Relaxed point defects in Co3Ni (Pm-3m)

Each is one defect in a periodic cell, named by the atoms that it adds and removes. Nearby atoms may have rearranged, and its site needn't be the most stable one. Unless it was free, the lattice is the bulk crystal's, which may come from another functional.

Cu in place of one Co atom (Co47CuNi16, net moment 96.9 μB), relaxed in r2SCAN:
64
Lattice="-6.9961 -6.9961 0 0 6.9961 6.9961 -6.9961 0 -6.9961" pbc="T T T"
Co -10.506 -5.247 -5.247
Co -6.996 -1.744 -5.247
Ni -10.492 -3.497 -3.497
Ni -6.996 -3.498 -3.498
Co -8.747 -1.75 -3.498
Ni -6.996 -0.004 -3.494
Co -5.228 1.749 -3.479
Co -8.747 -3.498 -1.75
Co -1.751 0 -1.75
Co -6.996 1.749 -1.754
Co -6.996 -5.247 -1.744
Co -10.494 -1.749 -1.749
Co -6.996 -1.749 -1.749
Co -3.498 -1.749 -1.749
Co -8.747 0 -1.748
Co -5.246 0 -1.748
Co -3.498 1.749 -1.749
Co -5.246 3.498 -1.748
Ni -6.996 -3.494 -0.004
Co -1.751 -1.75 0
Co -8.747 -1.748 0
Co -5.246 -1.748 0
Ni -10.492 -0.001 -0.001
Ni -6.996 0 0
Ni -3.5 -0.001 -0.001
Co -8.743 1.749 0.001
Co -5.249 1.749 0.001
Co -1.768 1.749 -0.019
Ni -6.996 3.498 0
Ni -3.5 3.499 -0.001
Co -5.246 5.246 0
Co -5.228 -3.479 1.749
Co -6.996 -1.754 1.749
Co -3.498 -1.749 1.749
Co -8.743 0.001 1.749
Co -5.249 0.001 1.749
Co -1.768 -0.019 1.749
Co -6.996 1.749 1.749
Co -3.486 1.749 1.749
Cu 0 1.749 1.749
Co -8.743 3.497 1.749
Co -5.249 3.497 1.749
Co -1.768 3.517 1.749
Co -3.498 5.247 1.749
Co -5.228 6.977 1.749
Co -5.246 -1.748 3.498
Ni -6.996 0 3.498
Ni -3.5 -0.001 3.499
Co -8.743 1.749 3.497
Co -5.249 1.749 3.497
Co -1.768 1.749 3.517
Ni -3.5 3.499 3.499
Ni 0 3.502 3.502
Co -5.246 5.246 3.498
Co -1.751 5.248 3.498
Ni -3.496 6.995 3.499
Co -5.246 0 5.246
Co -3.498 1.749 5.247
Co -5.246 3.498 5.246
Co -1.751 3.498 5.248
Co 0 5.247 5.247
Co -5.228 1.749 6.977
Ni -3.496 3.499 6.995
Ni 0 6.992 6.992

Cu in place of one Ni atom (Co48CuNi15, net moment 98 μB), relaxed in r2SCAN:
64
Lattice="-6.9961 -6.9961 0 0 6.9961 6.9961 -6.9961 0 -6.9961" pbc="T T T"
Co -10.493 -5.247 -5.247
Co -8.745 -3.499 -5.247
Co -6.996 -1.757 -5.239
Co -5.239 0 -5.239
Co -8.745 -5.247 -3.499
Ni -10.494 -3.498 -3.498
Ni -6.996 -3.498 -3.498
Co -8.745 -1.749 -3.497
Co -5.247 -1.749 -3.497
Ni -6.996 0 -3.498
Ni -3.498 0 -3.498
Co -5.247 1.749 -3.497
Co -6.996 -5.239 -1.757
Co -1.757 0 -1.757
Co -8.745 -3.497 -1.749
Co -5.247 -3.497 -1.749
Co -10.493 -1.749 -1.749
Co -6.996 -1.748 -1.748
Co -3.499 -1.749 -1.749
Co -8.744 0 -1.748
Co -5.248 0 -1.748
Co -6.996 1.748 -1.748
Co -3.499 1.749 -1.749
Co -5.247 3.497 -1.749
Co -5.239 -5.239 0
Ni -6.996 -3.498 0
Ni -3.498 -3.498 0
Co -1.757 -1.757 0
Co -8.744 -1.748 0
Co -5.248 -1.748 0
Ni -10.494 0 0
Ni -6.996 0 0
Ni -3.499 0 0
Cu 0 0 0
Co -8.744 1.748 0
Co -5.248 1.748 0
Co -1.757 1.757 0
Ni -6.996 3.498 0
Ni -3.498 3.498 0
Co -5.239 5.239 0
Co -5.247 -3.497 1.749
Co -6.996 -1.748 1.748
Co -3.499 -1.749 1.749
Co -8.744 0 1.748
Co -5.248 0 1.748
Co -6.996 1.748 1.748
Co -3.499 1.749 1.749
Co -5.247 3.497 1.749
Co -1.749 3.499 1.749
Co -3.497 5.247 1.749
Co -1.757 0 1.757
Co 0 1.757 1.757
Co -5.247 -1.749 3.497
Ni -6.996 0 3.498
Ni -3.498 0 3.498
Co -5.247 1.749 3.497
Co -1.749 1.749 3.499
Ni -3.498 3.498 3.498
Ni 0 3.498 3.498
Co -1.749 5.247 3.497
Co -5.239 0 5.239
Co -3.497 1.749 5.247
Co -1.749 3.497 5.247
Co 0 5.239 5.239
